Relaxed point defects in Mg2SeS (P-4m2)

Each is one defect in a periodic cell, named by the atoms that it adds and removes. Nearby atoms may have rearranged, and its site needn't be the most stable one. Unless it was free, the lattice is the bulk crystal's, which may come from another functional.

One interstitial Mn atom (Mg24MnS12Se12, charge +3, atomic moments summing to 3.9 μB), relaxed in r2SCAN:
49
Lattice="-4.1056 -8.2113 -5.7972 4.1056 -8.2113 5.7972 -8.2113 4.1056 5.7972" pbc="T T T"
Mg -4.364 -6.137 -3.967
S -2.023 -10.271 -2.829
S -6.378 -6.138 -2.749
Mg -2.055 -12.376 -1.553
Mg -6.198 -8.248 -1.452
Mg -2.057 -8.229 -1.476
Mg -2.073 -4.074 -1.513
Mg -6.22 -4.011 -1.516
Se -4.155 -4.076 -0.056
Se -4.045 -12.336 0.02
Se -4.118 -8.179 0.009
Se -0.026 -4.089 0.005
Se -8.446 -3.922 -0.016
Se -8.205 -8.17 0.099
Mg -4.075 -10.254 1.469
Mg 0.066 -10.227 1.549
Mg -0.039 -6.166 1.531
Mg -8.284 -6.097 1.542
Mg -4.062 -6.098 1.464
Mg -3.998 -2.071 1.514
Mg 0.073 -2.081 1.58
Mg -7.986 -2.048 1.808
S -2.033 -10.289 2.824
S -6.166 -5.948 2.771
S -10.272 -2.05 2.81
S -2.082 -6.17 2.918
S -1.981 -2.02 2.899
S -6.156 -10.273 2.973
S -5.971 -2.049 3.001
Mg -6.171 -7.982 3.941
Mg -6.224 -12.555 3.956
Mg -1.997 -8.263 4.181
Mg 2.031 -8.164 4.22
Mg -1.978 -4.099 4.253
Mg -6.067 -4.075 4.366
Mg -6.128 -0.035 4.378
Se -4.268 -8.42 5.736
Se -8.07 -12.138 5.814
Mn -6.184 -10.259 5.781
Se -8.025 -8.373 5.796
Se 0.013 -8.258 5.764
Se -8.181 -4.117 5.783
Se -4 -4.15 5.835
Mg -4.192 -6.226 7.271
Mg -0.048 -6.215 7.252
Mg -4.135 -2.072 7.315
S -2.119 -6.375 8.574
S -6.129 -6.146 8.717
S -6.166 -2.055 8.663

One interstitial Mn atom (Mg24MnS12Se12, charge +1, atomic moments summing to 3.8 μB), relaxed in r2SCAN:
49
Lattice="-4.1056 -8.2113 -5.7972 4.1056 -8.2113 5.7972 -8.2113 4.1056 5.7972" pbc="T T T"
S -2.061 -10.277 -2.881
S -6.311 -6.152 -2.821
Mg -2.075 -4.107 -1.559
Mg -2.052 -12.343 -1.524
Mg -6.207 -8.235 -1.486
Mg -2.076 -8.214 -1.537
Mg -6.23 -4.053 -1.516
Se -4.14 -4.084 -0.058
Se 0.011 -16.379 0.024
Se -4.099 -12.314 0.009
Se -4.127 -8.19 -0.011
Se -0.036 -4.106 -0.01
Se -8.338 -4.016 -0.013
Se -8.227 -8.194 0.064
Mg 0.004 -10.273 1.501
Mg -4.114 -10.245 1.508
Mg -0.019 -6.165 1.519
Mg -8.269 -6.101 1.511
Mg -4.087 -6.115 1.469
Mg -4.063 -2.056 1.495
Mg -0.002 -2.063 1.542
Mg -0.199 -14.391 1.674
Mg -8.079 -2.016 1.651
S -6.17 -6.012 2.807
S -10.29 -2.059 2.802
S -2.057 -10.273 2.855
S -2.075 -6.15 2.889
S 2.034 -6.17 2.896
S -6.071 -2.039 2.943
S -2.052 -2.044 2.903
S -6.164 -10.254 2.957
Mg -6.248 -12.485 4.101
Mg -6.157 -8.031 4.072
Mg -2.062 -8.223 4.218
Mg 2.041 -8.219 4.253
Mg -6.131 -4.07 4.321
Mg -2.039 -4.104 4.265
Mg -6.156 -0.018 4.334
Mn -6.198 -10.301 5.669
Se -4.181 -8.291 5.728
Se -8.138 -8.293 5.783
Se -0.017 -8.232 5.758
Se -8.222 -4.11 5.775
Se -4.074 -4.119 5.821
Mg -4.167 -6.215 7.26
Mg -0.05 -6.188 7.264
Mg -4.127 -2.062 7.343
S -2.108 -6.284 8.618
S -6.165 -6.165 8.673

One interstitial Mn atom (Mg24MnS12Se12, charge -1, atomic moments summing to 3.7 μB), loosely relaxed in r2SCAN:
49
Lattice="-4.1056 -8.2113 -5.7972 4.1056 -8.2113 5.7972 -8.2113 4.1056 5.7972" pbc="T T T"
Mg -4.16 -6.384 -4.05
S -6.284 -6.093 -2.876
Mg -5.935 -8.231 -1.684
Mg -2.362 -8.173 -1.557
Mg -1.982 -12.38 -1.491
Mg -6.166 -4.088 -1.523
Mg -2.015 -3.982 -1.446
Se -4.101 -12.288 -0.018
Se -0.163 -8.186 -0.026
Se -8.274 -4.154 -0.02
Se -4.138 -4.113 0.025
Se -0.006 -12.453 0.112
Se 0.012 -3.924 0.107
Se -4.184 -8.183 0.188
Mg -0.054 -10.282 1.459
Mg -8.041 -6.308 1.492
Mg -0.052 -6.091 1.459
Mg -4.169 -2.054 1.538
Mg -4.106 -10.277 1.572
Mg -4.093 -6.116 1.626
Mn -10.333 -4.187 1.582
Mg -8.211 -2.066 1.579
Mg -0.062 -1.771 1.737
S 1.984 -10.254 2.845
S -2.053 -10.265 2.92
S -6.175 -10.237 2.877
S -10.036 -6.265 2.898
S -2.03 -6.145 2.941
S -2.175 -2.147 2.921
S -6.186 -2.044 2.946
S -6.123 -6.153 2.99
S -10.195 -1.873 2.954
Mg -6.173 -12.347 4.09
Mg 2.011 -8.177 4.126
Mg -6.197 -8.242 4.335
Mg -2.042 -8.21 4.27
Mg -6.268 -4.087 4.326
Mg -2.104 -4.122 4.325
Mg -6.173 0.018 4.338
Se -3.997 -0.046 5.679
Se -4.093 -8.258 5.786
Se 0.031 -8.224 5.776
Se -4.173 -4.129 5.83
Mg -4.16 -6.204 7.319
Mg -0.033 -6.157 7.276
Mg -4.12 -2.025 7.29
S -2.078 -6.226 8.631
S -6.205 -2.007 8.612
Se -4.109 -4.066 11.353

One interstitial Mn atom (Mg24MnS12Se12, charge -3, atomic moments summing to 3.8 μB), loosely relaxed in r2SCAN:
49
Lattice="-4.1056 -8.2113 -5.7972 4.1056 -8.2113 5.7972 -8.2113 4.1056 5.7972" pbc="T T T"
Mg -4.155 -6.94 -3.752
S -6.239 -6.224 -2.801
Mg -2.447 -8.325 -1.734
Mg -1.901 -12.468 -1.575
Mg -5.786 -8.36 -1.647
Mg -2.087 -4.007 -1.481
Se -8.06 -8.165 -0.088
Se -0.132 -8.188 -0.132
Se -4.286 -4.109 -0.126
Se -0.024 -3.965 0.1
Se -8.332 -3.909 0.242
Se -4.119 -8.417 0.317
Mg -0.023 -10.237 1.447
Mg -4.102 -6.158 1.427
Mg -0.068 -6.137 1.437
Mg -4.105 -2.045 1.408
Mg -8.124 -6.144 1.483
Mg -8.01 -1.851 1.726
Mg -4.14 -10.657 1.827
Mg 0.095 -1.727 1.78
S -2.082 -6.161 2.849
S -2.155 -2.193 2.821
S 1.995 -10.217 2.862
S -1.931 -10.146 2.924
S -10.038 -6.363 2.897
S -6.094 -5.985 2.868
S -10.103 -1.876 2.897
S -6.338 -10.065 2.99
S -6.006 -2.003 3
Mg -5.731 -12.386 3.801
Mg -2.525 -12.267 4.028
Mg 2.077 -8.183 4.245
Mg -6.231 -7.988 4.194
Mg -2.06 -4.143 4.211
Mg -1.969 -8.152 4.281
Mg -6.177 -4.037 4.332
Mg -6.146 0.025 4.403
Se 0.063 -4.086 5.549
Se -4.13 -8.202 5.725
Se -4.081 -4.1 5.829
Se -8.136 -8.325 5.888
Se 0.061 -8.068 5.851
Mn -6.467 -10.394 6.061
Mg -4.181 -6.183 7.321
Mg -4.118 -1.955 7.279
Mg -0.032 -5.767 7.501
S -2.17 -6.398 8.598
S -6.202 -2.12 8.564
Se -3.889 -4.2 11.221

One interstitial Mn atom (Mg24MnS12Se12, charge -2, atomic moments summing to 3.9 μB), loosely relaxed in r2SCAN:
49
Lattice="-4.1056 -8.2113 -5.7972 4.1056 -8.2113 5.7972 -8.2113 4.1056 5.7972" pbc="T T T"
Mg -4.152 -6.474 -4.049
S -6.238 -6.157 -2.864
Mg -5.86 -8.275 -1.679
Mg -2.428 -8.231 -1.558
Mg -6.367 -4.073 -1.645
Mg -1.951 -12.419 -1.517
Mg -2.052 -4.003 -1.44
Se -4.23 -4.114 -0.052
Se -0.165 -8.184 -0.048
Se -8.236 -4.143 0.148
Se -0.02 -3.932 0.122
Se -0.025 -12.46 0.166
Se -4.182 -8.317 0.273
Mg -0.041 -10.259 1.466
Mg -8.039 -6.336 1.531
Mg -4.127 -6.142 1.548
Mg -0.066 -6.103 1.461
Mg -4.189 -2.042 1.47
Mn -10.38 -4.174 1.556
Mg -8.19 -2 1.597
Mg -4.124 -10.497 1.735
Mg -0.041 -1.748 1.74
S -1.982 -10.178 2.942
S 1.982 -10.241 2.877
S -6.275 -10.126 2.877
S -10.021 -6.306 2.916
S -2.071 -6.14 2.899
S -2.204 -2.146 2.865
S -6.106 -6.139 3.005
S -6.162 -2.035 2.952
S -10.159 -1.903 2.976
Mg -5.888 -12.313 3.945
Mg 2.05 -8.184 4.212
Mg -2.011 -8.156 4.298
Mg -6.259 -4.074 4.324
Mg -2.109 -4.112 4.267
Mg -6.243 -8.207 4.361
Mg -6.197 0.015 4.352
Se 0.01 -4.068 5.657
Se -3.994 -0.031 5.656
Se -4.103 -8.231 5.775
Se 0.045 -8.118 5.833
Se -4.157 -4.124 5.818
Mg -4.179 -6.192 7.331
Mg -4.151 -2.003 7.269
Mg -0.044 -5.956 7.392
S -2.134 -6.284 8.635
S -6.219 -2.067 8.608
Se -3.956 -4.064 11.236

One interstitial Mn atom (Mg24MnS12Se12, atomic moments summing to 3.2 μB), loosely relaxed in r2SCAN:
49
Lattice="-4.1056 -8.2113 -5.7972 4.1056 -8.2113 5.7972 -8.2113 4.1056 5.7972" pbc="T T T"
S -6.257 -6.12 -2.875
Mg -6.071 -8.22 -1.595
Mg -2.039 -12.351 -1.508
Mg -2.216 -8.208 -1.465
Mg -6.185 -4.094 -1.509
Mg -2.053 -4.07 -1.498
Se -0.014 -12.38 0.046
Se -4.115 -12.295 -0.009
Se -0.089 -8.203 0.006
Se -4.134 -4.125 0.001
Se -0.012 -4.038 0.032
Se -4.175 -8.196 0.114
Se -8.265 -4.104 0.051
Mg -0.028 -10.278 1.505
Mg -8.116 -6.265 1.505
Mg -0.018 -6.129 1.504
Mg -4.133 -2.06 1.511
Mg -8.142 -1.955 1.518
Mg -0.097 -14.445 1.617
Mg -4.116 -10.27 1.557
Mg -4.11 -6.137 1.588
Mg -0.087 -1.978 1.617
Mn -10.366 -4.113 1.758
S -10.192 -6.236 2.848
S -6.174 -10.259 2.898
S -2.062 -10.275 2.914
S 2.025 -10.273 2.88
S -2.042 -6.138 2.912
S -2.134 -2.1 2.92
S -10.212 -1.974 2.856
S -6.153 -2.044 2.92
S -6.156 -6.147 2.953
Mg -6.167 -12.335 4.19
Mg -2.027 -8.201 4.246
Mg 2.041 -8.208 4.211
Mg -6.183 -8.227 4.297
Mg -6.227 -4.089 4.308
Mg -2.095 -4.116 4.31
Mg -6.169 0.017 4.296
Se -4.085 -8.185 5.749
Se -4.06 -0.029 5.729
Se 0.021 -8.224 5.778
Se -4.154 -4.109 5.817
Mg -4.134 -6.166 7.317
Mg -0.03 -6.161 7.278
Mg -4.113 -2.04 7.307
S -2.064 -6.184 8.66
S -6.172 -2.043 8.67
Se -4.084 -4.105 11.507

One interstitial Mn atom (Mg24MnS12Se12, charge +2, atomic moments summing to 4.6 μB), loosely relaxed in r2SCAN:
49
Lattice="-4.1056 -8.2113 -5.7972 4.1056 -8.2113 5.7972 -8.2113 4.1056 5.7972" pbc="T T T"
S -2.04 -10.269 -2.876
S -6.342 -6.161 -2.775
Mg -2.054 -4.083 -1.57
Mg -2.069 -12.333 -1.523
Mg -6.189 -8.257 -1.459
Mg -2.06 -8.221 -1.528
Mg -6.2 -4.046 -1.51
Se -4.11 -4.094 -0.07
Se -4.084 -12.316 0.041
Se -4.105 -8.195 0.007
Se -0.023 -4.107 -0.02
Se -8.34 -4.001 -0.012
Se -8.193 -8.204 0.104
Mg -4.091 -10.249 1.525
Mg 0.016 -10.234 1.517
Mg -0.022 -6.157 1.527
Mg -8.253 -6.105 1.526
Mg -4.052 -6.11 1.468
Mg -4 -2.074 1.495
Mg 0.038 -2.073 1.533
Mg -0.272 -14.36 1.712
Mg -7.963 -2.045 1.7
S -10.27 -2.052 2.736
S -6.145 -5.972 2.793
S -2.043 -10.273 2.866
S -2.065 -6.155 2.914
S 2.031 -6.153 2.906
S -1.996 -2.04 2.9
S -5.981 -2.055 2.976
S -6.162 -10.268 3.053
Mg -6.198 -12.576 4.073
Mg -6.174 -7.955 4.063
Mg -2.028 -8.23 4.224
Mg 2.041 -8.197 4.241
Mg -2.006 -4.098 4.271
Mg -6.083 -4.07 4.36
Mg -6.115 -0.048 4.37
Se -4.192 -8.323 5.746
Se -8.145 -12.231 5.801
Mn -6.18 -10.26 5.777
Se -8.125 -8.288 5.795
Se 0.008 -8.25 5.765
Se -8.203 -4.095 5.77
Se -4.026 -4.119 5.853
Mg -4.162 -6.214 7.274
Mg -0.043 -6.211 7.26
Mg -4.134 -2.069 7.373
S -2.098 -6.353 8.606
S -6.152 -6.145 8.676
